Relaxed structures from a DFT study of an O vacancy near the interface of monoclinic HfO2(001) on amorphous SiO2

They can include metastable forms and reference structures, such as a clean host or a free molecule. Learned potentials proposed many of the starting structures, and made any amorphous part.

A periodic cell (Hf50O177Si39), relaxed in r2SCAN:
266
Lattice="11.4649 0 0 0.1224 11.5557 0 0 0 26.6217" pbc="T T T"
O 10.497 1.834 0.105
O 0.536 4.081 0.051
O 2.884 8.642 0.09
O 7.94 8.839 0.114
O 3.451 11.318 0.088
O 1.174 6.733 0.201
O 6.15 4.161 0.297
O 2.779 2.295 0.503
O 9.65 5.296 0.535
O 0.592 9.312 0.51
O 7.455 0.253 0.619
Hf 5.68 11.404 0.687
O 5.462 7.011 0.756
Hf 3.55 6.781 0.953
Hf 9.999 9.018 0.977
Hf 0.784 2.234 1.223
Hf 7.758 4.493 1.237
Hf 9.125 0.787 1.401
Hf 4.726 3.19 1.38
Hf 0.138 5.585 1.584
Hf 2.411 10.097 1.551
O 3.613 4.897 1.75
Hf 6.827 7.989 1.68
O 1.202 0.318 1.782
O 8.313 2.69 1.804
O 5.858 9.728 1.888
O 10.637 7.357 2.003
O 5.475 1.448 2.357
O 10.135 10.691 2.398
O 0.916 3.775 2.542
O 7.753 6.165 2.462
O 3.295 8.356 2.567
O 10.821 1.747 2.745
O 8.619 8.67 2.724
O 6.297 4.022 2.819
O 1.685 6.277 2.821
O 3.863 10.967 2.778
O 3.535 2.847 3.221
O 10.337 5.12 3.237
O 8.145 0.56 3.281
O 1.251 9.736 3.273
O 5.894 7.581 3.498
Hf 0.22 0.004 3.66
Hf 7.148 2.297 3.684
Hf 2.624 4.619 3.696
Hf 9.503 6.974 3.714
Hf 4.843 9.352 3.75
Hf 3.978 1.055 4.028
Hf 1.78 7.937 4.134
Hf 8.675 10.305 4.097
Hf 10.865 3.354 4.157
Hf 6.325 5.688 4.172
O 1.946 0.762 4.436
O 8.861 3.036 4.505
O 4.327 5.387 4.474
O 6.662 10.035 4.453
O 11.237 7.563 4.567
O 5.868 1.315 5.026
O 10.557 10.553 5.046
O 1.316 3.636 5.099
O 8.228 5.929 5.116
O 3.655 8.249 5.159
O 11.163 1.47 5.349
O 6.606 3.779 5.384
O 2.068 6.081 5.416
O 8.956 8.389 5.374
O 4.381 10.725 5.353
O 3.6 2.061 5.893
O 1.373 8.99 5.935
O 8.29 11.303 5.924
O 10.502 4.384 5.961
O 5.962 6.588 6.053
Hf 1.604 1.742 6.299
Hf 8.484 4.05 6.349
Hf 10.855 8.625 6.349
Hf 6.291 10.963 6.296
Hf 3.934 6.353 6.377
Hf 9.918 0.409 6.72
Hf 5.323 2.746 6.714
Hf 0.777 5.067 6.784
Hf 7.708 7.342 6.787
Hf 3.124 9.653 6.753
O 8.981 2.236 7.137
O 4.373 4.53 7.143
O 6.719 9.121 7.095
O 2.211 11.48 7.118
O 11.324 6.859 7.238
O 6.215 1.05 7.644
O 10.885 10.272 7.647
O 1.654 3.361 7.707
O 8.581 5.647 7.769
O 4.006 7.953 7.761
O 4.786 10.512 7.938
O 0.12 1.281 7.961
O 7.017 3.622 7.993
O 2.449 5.915 8.042
O 9.353 8.188 8.034
O 8.821 0.074 8.517
O 4.258 2.412 8.536
O 2.047 9.328 8.543
O 11.153 4.703 8.621
O 6.671 7.027 8.681
Hf 7.908 1.864 8.902
Hf 5.679 8.803 8.94
Hf 1.156 11.141 8.919
Hf 3.323 4.209 8.976
Hf 10.229 6.51 9.072
Hf 4.667 0.583 9.281
Hf 0.165 2.897 9.37
Hf 7.104 5.199 9.435
Hf 9.399 9.832 9.352
Hf 2.497 7.546 9.456
O 7.404 9.523 9.724
O 9.646 2.415 9.873
O 5.096 4.885 9.857
O 0.529 7.09 9.92
O 6.571 0.834 10.241
O 11.276 10.129 10.2
O 2.021 3.192 10.302
O 8.967 5.369 10.403
O 4.434 7.734 10.383
O 0.51 0.957 10.529
O 7.333 3.28 10.53
O 5.144 10.229 10.499
O 2.835 5.608 10.639
O 9.691 7.91 10.729
O 4.291 1.576 11.052
O 2.1 8.802 11.118
O 8.971 10.953 11.132
O 11.252 3.853 11.263
Hf 2.32 1.215 11.525
O 6.716 6.111 11.517
Hf 9.213 3.606 11.592
Hf 4.71 5.918 11.63
Hf 7.063 10.446 11.596
Hf 0.113 8.232 11.714
Hf 6.121 2.175 11.781
Hf 10.764 11.517 11.826
Hf 3.847 9.466 11.872
Hf 1.549 4.594 12.036
O 2.974 11.121 12.311
Hf 8.412 7.017 12.378
O 7.528 8.751 12.379
O 5.004 3.844 12.464
O 1.459 6.856 12.585
O 10.989 9.818 12.707
O 9.628 1.645 12.783
O 2.539 2.907 12.841
O 7.199 0.65 12.872
O 7.589 3.054 13.041
O 4.006 7.719 12.993
O 9.349 4.912 13.098
O 5.434 10.507 13.069
O 0.666 0.661 13.158
O 10.481 7.049 13.173
O 3.304 5.395 13.281
Si 3.995 3.108 13.535
O 4.766 1.591 13.587
Si 8.24 1.689 13.638
Si 2.723 6.886 13.593
O 0.474 4.76 13.667
Si 10.584 5.562 13.944
Si 5.018 0.044 14.23
O 1.582 9.833 14.269
O 8.07 6.909 14.358
Si 0.811 11.298 14.476
O 3.892 3.511 15.052
O 2.301 7.412 15.069
O 3.901 11.043 15.064
O 10.767 11.028 15.059
O 8.196 1.659 15.262
O 6.12 0.24 15.383
O 10.4 5.375 15.546
Si 1.594 8.8 15.533
O 8.937 9.115 15.53
O 1.503 0.419 15.727
Si 8.218 7.659 15.76
O 11.507 8.635 15.937
Si 10.329 9.768 15.994
Si 6.884 1.375 16.227
Si 2.889 11.126 16.306
O 6.001 2.736 16.425
O 6.757 7.84 16.406
Si 4.609 3.584 16.483
O 2.426 9.602 16.686
O 4.784 5.162 16.768
O 9.036 6.914 16.978
Si 10.255 5.86 17.079
O 3.533 2.976 17.513
O 10.21 10.305 17.498
O 3.422 0.324 17.564
O 0.161 6.571 17.568
O 7.205 0.775 17.692
O 4.568 7.712 17.659
Si 6.083 8.312 17.779
Si 4.206 6.147 17.925
O 6.326 9.899 17.856
O 2.627 5.981 18.116
O 10.009 4.7 18.229
Si 3.082 1.695 18.371
O 1.505 1.709 18.691
Si 7.031 11.079 18.71
Si 1.212 6.369 18.77
Si 10.061 10.579 19.067
O 6.66 7.695 19.179
O 4.984 5.659 19.256
O 10.746 0.369 19.432
O 8.464 10.69 19.379
O 1.353 7.722 19.625
O 3.979 1.739 19.696
Si 10.714 4.387 19.69
O 0.662 5.182 19.722
Si 0.384 1.469 19.841
O 10.754 9.378 19.913
O 5.938 11.38 19.861
O 11.013 2.834 19.98
Si 6.151 6.433 20.054
O 7.395 5.457 20.326
O 1.822 10.138 20.449
Si 0.738 8.921 20.489
Si 4.823 0.789 20.685
O 9.808 4.868 20.946
O 1.181 1.011 21.2
O 5.851 1.712 21.509
O 5.476 6.825 21.486
O 3.68 0 21.56
Si 8.336 5.016 21.564
Si 2.196 11.248 21.586
O 5.226 4.193 21.978
O 0.562 8.48 22.044
O 7.756 3.595 22.152
Si 6.253 3.001 22.371
Si 5.037 5.697 22.564
O 8.299 6.188 22.708
O 1.713 10.615 23.022
O 3.544 5.828 23.103
Si 0.75 9.332 23.406
O 6.062 2.476 23.901
O 6 5.817 23.86
O 10.775 9.802 23.949
Si 7.389 6.595 24.006
O 10.126 0.694 24.328
O 7.106 8.158 24.265
O 11.242 2.976 24.415
O 1.704 4.684 24.357
O 8.277 10.403 24.497
O 3.532 1.424 24.582
Si 3.217 5.175 24.559
O 1.342 8.403 24.591
O 10.701 5.491 24.757
Si 9.806 10.757 24.801
Si 4.808 2.427 24.898
O 4.135 3.884 24.931
Si 0.33 4.353 25.064
Si 11.093 1.602 25.204
O 8.137 6.017 25.33
Si 7.27 9.409 25.3
O 1.127 1.051 25.664
O 3.452 6.22 25.71
O 5.939 10.196 25.719
Si 9.686 6.21 25.783
Si 2.76 1.085 25.971
O 10.139 7.721 26.004
Si 1.384 8.216 26.191
O 5.218 1.826 26.368
O 9.975 10.761 26.419

A periodic cell (Hf50O177Si39, charge -2), relaxed in r2SCAN:
266
Lattice="11.4649 0 0 0.1224 11.5557 0 0 0 26.6217" pbc="T T T"
O 10.528 1.822 0.118
O 0.547 4.078 0.069
O 2.892 8.647 0.104
O 7.948 8.83 0.109
O 3.476 11.317 0.092
O 1.177 6.733 0.196
O 6.191 4.17 0.281
O 2.789 2.296 0.492
O 9.659 5.304 0.52
O 0.602 9.315 0.539
O 7.483 0.241 0.623
Hf 5.703 11.412 0.719
O 5.457 7.019 0.77
Hf 3.548 6.786 0.995
Hf 10.007 9.017 1.003
Hf 7.785 4.489 1.247
Hf 0.803 2.216 1.258
Hf 9.153 0.777 1.429
Hf 4.757 3.205 1.381
Hf 0.155 5.578 1.607
Hf 2.434 10.102 1.585
O 3.633 4.892 1.731
Hf 6.831 7.989 1.698
O 1.239 0.319 1.815
O 8.34 2.682 1.79
O 5.879 9.734 1.89
O 10.646 7.348 1.99
O 5.497 1.446 2.326
O 10.163 10.677 2.408
O 7.76 6.163 2.457
O 0.942 3.763 2.555
O 3.321 8.355 2.575
O 8.633 8.662 2.718
O 10.842 1.731 2.752
O 6.312 4.016 2.804
O 1.719 6.27 2.806
O 3.898 10.972 2.776
O 3.577 2.864 3.204
O 10.351 5.111 3.222
O 8.169 0.557 3.281
O 1.299 9.743 3.315
O 5.911 7.591 3.507
Hf 0.263 0.002 3.747
Hf 7.181 2.301 3.687
Hf 2.636 4.607 3.722
Hf 9.512 6.96 3.719
Hf 4.857 9.366 3.783
Hf 4.025 1.076 4.032
Hf 8.699 10.3 4.119
Hf 10.907 3.333 4.187
Hf 6.332 5.684 4.181
Hf 1.8 7.929 4.166
O 2.004 0.788 4.439
O 8.876 3.051 4.487
O 4.334 5.41 4.457
O 11.25 7.546 4.545
O 6.676 10.041 4.453
O 5.91 1.319 4.984
O 1.341 3.644 5.115
O 8.237 5.92 5.105
O 10.581 10.493 5.054
O 3.667 8.304 5.172
O 11.151 1.508 5.318
O 6.617 3.788 5.367
O 2.085 6.082 5.409
O 8.967 8.365 5.357
O 4.393 10.786 5.36
O 3.642 2.085 5.867
O 8.346 11.277 5.927
O 10.512 4.381 5.957
O 5.962 6.589 6.042
O 1.381 8.908 5.965
Hf 6.342 10.967 6.315
Hf 1.659 1.583 6.367
Hf 8.505 4.015 6.352
Hf 3.93 6.395 6.385
Hf 10.864 8.593 6.353
Hf 10.031 0.378 6.727
Hf 5.331 2.765 6.709
Hf 0.798 5.026 6.784
Hf 7.722 7.323 6.778
Hf 3.076 9.812 6.771
O 8.997 2.21 7.117
O 4.364 4.562 7.135
O 6.775 9.097 7.076
O 11.311 6.821 7.221
O 6.257 1.086 7.554
O 2.752 0.331 7.728
O 1.659 3.341 7.734
O 10.824 10.185 7.703
O 8.587 5.621 7.761
O 3.962 7.987 7.757
O 4.908 10.46 7.918
O 0.089 1.315 7.99
O 7.022 3.627 7.966
O 2.433 5.926 8.028
O 9.333 8.141 8.038
O 8.828 0.06 8.515
O 2.05 9.386 8.528
O 4.33 2.474 8.574
O 11.146 4.695 8.614
O 6.651 6.998 8.65
Hf 7.86 1.815 8.861
Hf 5.673 8.79 8.911
Hf 1.154 11.172 8.871
Hf 3.301 4.206 8.96
Hf 10.22 6.488 9.052
Hf 4.336 0.546 9.204
Hf 9.392 9.813 9.338
Hf 0.151 2.895 9.384
Hf 7.086 5.178 9.4
Hf 2.484 7.565 9.417
O 7.386 9.497 9.713
O 5.076 4.912 9.838
O 9.609 2.434 9.86
O 0.507 7.124 9.885
O 6.511 0.804 10.185
O 11.261 10.122 10.226
O 2.01 3.182 10.328
O 8.93 5.376 10.401
O 4.408 7.713 10.364
O 0.446 0.995 10.547
O 7.287 3.27 10.489
O 5.078 10.215 10.466
O 2.791 5.614 10.615
O 9.667 7.903 10.729
O 4.212 1.522 11.048
O 2.071 8.812 11.093
O 8.931 10.948 11.117
O 11.219 3.888 11.262
O 6.689 6.118 11.521
Hf 7.011 10.456 11.535
Hf 2.253 1.175 11.564
Hf 9.167 3.605 11.555
Hf 4.686 5.932 11.587
Hf 6.061 2.138 11.682
Hf 11.55 8.262 11.684
Hf 10.714 11.508 11.801
Hf 3.795 9.495 11.851
Hf 1.532 4.589 12.014
Hf 8.383 7.033 12.342
O 4.946 3.817 12.397
O 7.504 8.763 12.358
O 2.942 11.12 12.429
O 1.42 6.882 12.568
O 10.947 9.822 12.729
O 7.143 0.646 12.834
O 9.578 1.646 12.76
O 2.491 2.9 12.867
O 7.521 3.052 12.985
O 3.966 7.761 12.987
O 9.323 4.887 13.097
O 5.412 10.489 13.051
O 0.598 0.652 13.17
O 3.285 5.419 13.243
O 10.443 7.046 13.161
Si 3.975 3.089 13.493
O 4.713 1.568 13.587
Si 8.177 1.697 13.58
Si 2.694 6.902 13.557
O 0.468 4.774 13.664
Si 10.561 5.556 13.911
Si 4.977 0.021 14.202
O 8.032 6.904 14.346
O 1.536 9.806 14.274
Si 0.764 11.269 14.465
O 3.936 3.564 14.999
O 2.274 7.386 15.059
O 3.901 10.981 15.084
O 10.74 11.007 15.105
O 8.149 1.668 15.214
O 6.083 0.23 15.363
O 10.38 5.37 15.528
Si 1.553 8.763 15.52
O 8.893 9.102 15.558
O 1.487 0.394 15.704
Si 8.18 7.638 15.745
O 11.464 8.585 15.923
Si 10.302 9.729 16.002
Si 6.858 1.364 16.186
Si 2.855 11.083 16.288
O 5.975 2.717 16.441
O 6.72 7.817 16.407
Si 4.588 3.573 16.451
O 2.371 9.569 16.686
O 4.765 5.138 16.807
O 8.991 6.885 16.973
Si 10.221 5.844 17.052
O 3.474 2.937 17.431
O 10.208 10.23 17.525
O 3.366 0.279 17.567
O 7.209 0.754 17.65
O 0.114 6.563 17.574
O 4.533 7.704 17.66
Si 6.049 8.305 17.769
O 6.294 9.891 17.848
Si 4.17 6.14 17.933
O 2.588 5.977 18.112
O 9.985 4.675 18.204
Si 3.039 1.677 18.323
O 1.466 1.712 18.668
Si 7.013 11.078 18.678
Si 1.172 6.36 18.765
Si 10.036 10.555 19.076
O 6.62 7.7 19.18
O 4.927 5.677 19.285
O 10.716 0.356 19.416
O 8.436 10.68 19.369
O 3.948 1.756 19.644
O 1.308 7.708 19.628
Si 10.682 4.372 19.667
O 0.633 5.162 19.71
Si 0.353 1.459 19.821
O 5.922 11.409 19.824
O 10.975 2.82 19.971
O 10.721 9.379 19.967
Si 6.113 6.444 20.062
O 7.358 5.462 20.308
O 1.803 10.126 20.437
Si 0.717 8.911 20.507
Si 4.797 0.816 20.639
O 9.774 4.868 20.914
O 1.157 1.002 21.175
O 3.661 0.015 21.513
O 5.814 1.749 21.464
Si 8.308 5.027 21.544
O 5.463 6.846 21.5
Si 2.182 11.246 21.565
O 5.208 4.22 21.98
O 7.732 3.604 22.13
O 0.58 8.468 22.061
Si 6.227 3.016 22.357
Si 5.031 5.719 22.585
O 8.286 6.209 22.672
O 1.72 10.617 23.005
O 3.543 5.856 23.128
Si 0.758 9.337 23.419
O 6.052 2.464 23.872
O 6.017 5.828 23.86
O 10.778 9.817 23.926
Si 7.404 6.618 23.997
O 10.139 0.697 24.338
O 7.11 8.177 24.253
O 11.266 2.969 24.432
O 1.721 4.673 24.371
O 8.29 10.405 24.497
O 3.538 1.428 24.582
Si 3.225 5.186 24.587
O 1.353 8.43 24.61
O 10.727 5.491 24.756
Si 9.817 10.759 24.81
Si 4.814 2.428 24.899
O 4.159 3.895 24.911
Si 0.347 4.349 25.087
Si 11.118 1.592 25.222
O 8.174 6.033 25.292
Si 7.277 9.419 25.312
O 1.146 1.015 25.65
O 3.463 6.229 25.73
O 5.95 10.211 25.717
Si 9.713 6.225 25.78
Si 2.774 1.078 25.98
O 10.16 7.738 25.989
Si 1.392 8.225 26.216
O 5.241 1.837 26.356
O 9.999 10.751 26.419

A periodic cell (Hf50O177Si39, charge +2), relaxed in HSE06:
266
Lattice="11.4649 0 0 0.1224 11.5557 0 0 0 26.6217" pbc="T T T"
O 10.489 1.834 0.115
O 0.529 4.083 0.06
O 2.879 8.644 0.095
O 7.939 8.845 0.119
O 3.443 11.325 0.111
O 1.188 6.74 0.229
O 6.13 4.148 0.327
O 2.779 2.298 0.529
O 9.635 5.293 0.55
O 0.59 9.308 0.51
O 7.449 0.261 0.637
Hf 5.684 11.401 0.656
O 5.464 7.012 0.762
Hf 3.553 6.782 0.923
Hf 9.998 9.018 0.967
Hf 0.779 2.237 1.22
Hf 7.74 4.494 1.246
Hf 9.118 0.795 1.406
Hf 4.701 3.189 1.392
Hf 0.123 5.59 1.582
Hf 2.394 10.097 1.551
Hf 6.817 8.004 1.675
O 1.188 0.318 1.804
O 8.292 2.692 1.832
O 3.6 4.912 1.782
O 5.83 9.733 1.897
O 10.628 7.36 2.027
O 5.457 1.461 2.392
O 10.117 10.699 2.416
O 7.737 6.172 2.476
O 0.895 3.78 2.553
O 3.269 8.356 2.582
O 8.608 8.674 2.733
O 10.814 1.751 2.752
O 6.292 4.03 2.842
O 3.83 10.961 2.812
O 1.646 6.27 2.859
O 3.509 2.844 3.239
O 10.316 5.118 3.247
O 8.133 0.561 3.299
O 1.225 9.73 3.277
O 5.875 7.58 3.501
Hf 7.125 2.289 3.679
Hf 2.606 4.618 3.692
Hf 9.486 6.967 3.702
Hf 4.819 9.344 3.743
Hf 0.322 11.551 3.65
Hf 3.954 1.052 4.033
Hf 1.755 7.936 4.128
Hf 8.654 10.305 4.093
Hf 10.843 3.354 4.15
Hf 6.302 5.693 4.167
O 1.923 0.765 4.459
O 8.839 3.042 4.525
O 4.307 5.385 4.507
O 6.641 10.035 4.469
O 11.216 7.555 4.597
O 5.842 1.307 5.062
O 1.285 3.633 5.12
O 8.197 5.925 5.132
O 10.526 10.549 5.068
O 3.627 8.239 5.183
O 11.135 1.465 5.353
O 6.577 3.765 5.406
O 2.053 6.074 5.445
O 8.94 8.377 5.39
O 4.359 10.707 5.371
O 3.579 2.058 5.921
O 1.352 9.002 5.936
O 8.265 11.301 5.943
O 10.482 4.387 5.978
O 5.946 6.591 6.068
Hf 1.58 1.743 6.282
Hf 8.464 4.055 6.334
Hf 10.843 8.629 6.334
Hf 6.269 10.97 6.28
Hf 3.925 6.359 6.365
Hf 9.886 0.424 6.706
Hf 5.302 2.738 6.722
Hf 0.748 5.075 6.777
Hf 7.697 7.338 6.777
Hf 3.097 9.654 6.751
O 6.703 9.119 7.107
O 2.178 11.471 7.138
O 8.951 2.238 7.155
O 4.344 4.522 7.177
O 11.313 6.873 7.272
O 6.183 1.05 7.69
O 1.625 3.377 7.74
O 10.872 10.288 7.67
O 8.563 5.66 7.786
O 3.99 7.959 7.797
O 4.772 10.52 7.947
O 0.092 1.292 7.953
O 6.999 3.625 8.004
O 2.44 5.938 8.068
O 9.341 8.196 8.053
O 8.82 0.09 8.546
O 1.988 9.279 8.548
O 4.223 2.386 8.595
O 11.141 4.733 8.646
O 6.647 7.024 8.7
Hf 7.873 1.868 8.893
Hf 5.684 8.801 8.899
Hf 1.061 11.096 8.88
Hf 3.306 4.2 8.951
Hf 10.217 6.526 9.072
Hf 4.673 0.551 9.307
Hf 0.081 2.898 9.343
Hf 9.377 9.836 9.347
Hf 7.093 5.192 9.421
Hf 2.472 7.529 9.432
O 7.393 9.555 9.718
O 2.682 0.101 9.877
O 9.592 2.465 9.873
O 5.082 4.871 9.865
O 0.536 7.136 9.967
O 11.252 10.109 10.226
O 6.534 0.824 10.278
O 1.99 3.099 10.323
O 8.944 5.363 10.396
O 4.397 7.724 10.449
O 0.396 1.014 10.519
O 7.289 3.277 10.549
O 5.128 10.168 10.495
O 2.815 5.545 10.647
O 9.675 7.907 10.779
O 4.261 1.496 11.167
O 2.156 8.968 11.236
O 8.971 10.915 11.164
O 11.239 3.844 11.272
Hf 2.236 1.387 11.415
Hf 9.185 3.656 11.58
Hf 4.723 5.806 11.649
O 6.704 6.086 11.552
Hf 7.038 10.456 11.57
Hf 6.122 2.165 11.831
Hf 0.098 8.226 11.759
Hf 10.751 11.487 11.834
Hf 3.959 9.211 11.86
Hf 1.502 4.617 12.067
Hf 8.374 7.053 12.412
O 7.349 8.74 12.37
O 5.004 3.829 12.504
O 1.512 6.864 12.58
O 11.041 9.822 12.745
O 7.187 0.617 12.896
O 9.698 1.532 12.866
O 2.515 2.908 12.858
O 1.06 0.434 12.975
O 7.67 2.99 13.019
O 4.078 7.575 13.032
O 5.2 10.627 12.964
O 9.306 4.974 13.089
O 10.491 7.074 13.186
O 3.264 5.305 13.305
O 4.764 1.637 13.641
Si 3.959 3.141 13.586
Si 2.739 6.808 13.634
Si 8.282 1.622 13.66
O 0.428 4.803 13.67
Si 10.534 5.594 13.974
Si 5.016 0.089 14.244
O 1.751 9.749 14.211
O 8.127 7.001 14.382
Si 0.966 11.205 14.398
O 10.9 11.036 14.947
O 3.842 3.509 15.102
O 2.355 7.357 15.097
O 3.913 11.074 15.066
O 8.208 1.625 15.273
O 6.16 0.198 15.351
Si 1.688 8.771 15.54
O 9.028 9.181 15.536
O 10.365 5.378 15.562
O 1.552 0.382 15.668
Si 8.29 7.737 15.8
O 0.127 8.685 15.901
Si 10.43 9.835 15.968
Si 6.888 1.348 16.231
Si 2.925 11.133 16.331
O 5.99 2.699 16.376
O 6.829 7.914 16.427
Si 4.618 3.569 16.513
O 2.502 9.595 16.675
O 4.818 5.142 16.774
O 9.113 6.982 16.994
Si 10.286 5.878 17.106
O 10.343 10.43 17.443
O 0.223 6.556 17.54
O 3.434 0.337 17.576
O 3.573 2.97 17.566
O 4.618 7.686 17.635
O 7.182 0.764 17.694
Si 6.111 8.317 17.804
Si 4.247 6.131 17.936
O 6.295 9.908 17.899
O 2.669 5.978 18.127
O 10.029 4.732 18.253
Si 3.109 1.693 18.421
O 1.536 1.704 18.722
Si 7.05 11.07 18.731
Si 1.251 6.37 18.774
Si 10.12 10.61 19.031
O 6.686 7.688 19.19
O 5.03 5.646 19.254
O 8.517 10.669 19.299
O 10.762 0.397 19.469
O 1.385 7.729 19.614
O 4.024 1.702 19.724
Si 10.739 4.403 19.715
O 0.681 5.204 19.73
O 10.805 9.385 19.838
Si 0.413 1.482 19.877
O 6.01 11.379 19.918
O 11.057 2.855 19.993
Si 6.18 6.426 20.068
O 7.422 5.457 20.347
Si 0.763 8.927 20.476
O 1.85 10.138 20.458
Si 4.862 0.766 20.73
O 9.828 4.867 20.967
O 1.215 1.007 21.223
O 5.48 6.817 21.485
O 5.868 1.701 21.558
Si 8.357 5.009 21.585
Si 2.223 11.237 21.603
O 3.831 11.533 21.584
O 5.252 4.188 21.993
O 0.545 8.496 22.027
O 7.776 3.59 22.174
Si 6.276 3 22.398
Si 5.045 5.692 22.563
O 8.311 6.179 22.728
O 1.726 10.599 23.03
O 3.547 5.806 23.094
Si 0.751 9.325 23.4
O 6.07 2.488 23.933
O 5.996 5.833 23.864
Si 7.391 6.593 24.008
O 10.785 9.802 23.963
O 10.138 0.691 24.341
O 7.123 8.157 24.269
O 11.238 2.978 24.426
O 1.698 4.685 24.365
Si 3.214 5.164 24.548
O 8.286 10.405 24.502
O 3.532 1.421 24.601
O 1.333 8.393 24.591
O 10.696 5.488 24.776
Si 9.814 10.757 24.802
Si 4.805 2.428 24.908
O 4.123 3.878 24.949
Si 0.327 4.353 25.068
Si 11.091 1.608 25.214
O 8.128 6.016 25.343
Si 7.282 9.407 25.292
O 1.127 1.083 25.705
O 3.449 6.212 25.7
O 5.949 10.191 25.718
Si 9.673 6.198 25.792
Si 2.765 1.095 25.989
O 10.137 7.702 26.034
Si 1.382 8.214 26.187
O 5.199 1.821 26.386
O 9.969 10.761 26.427
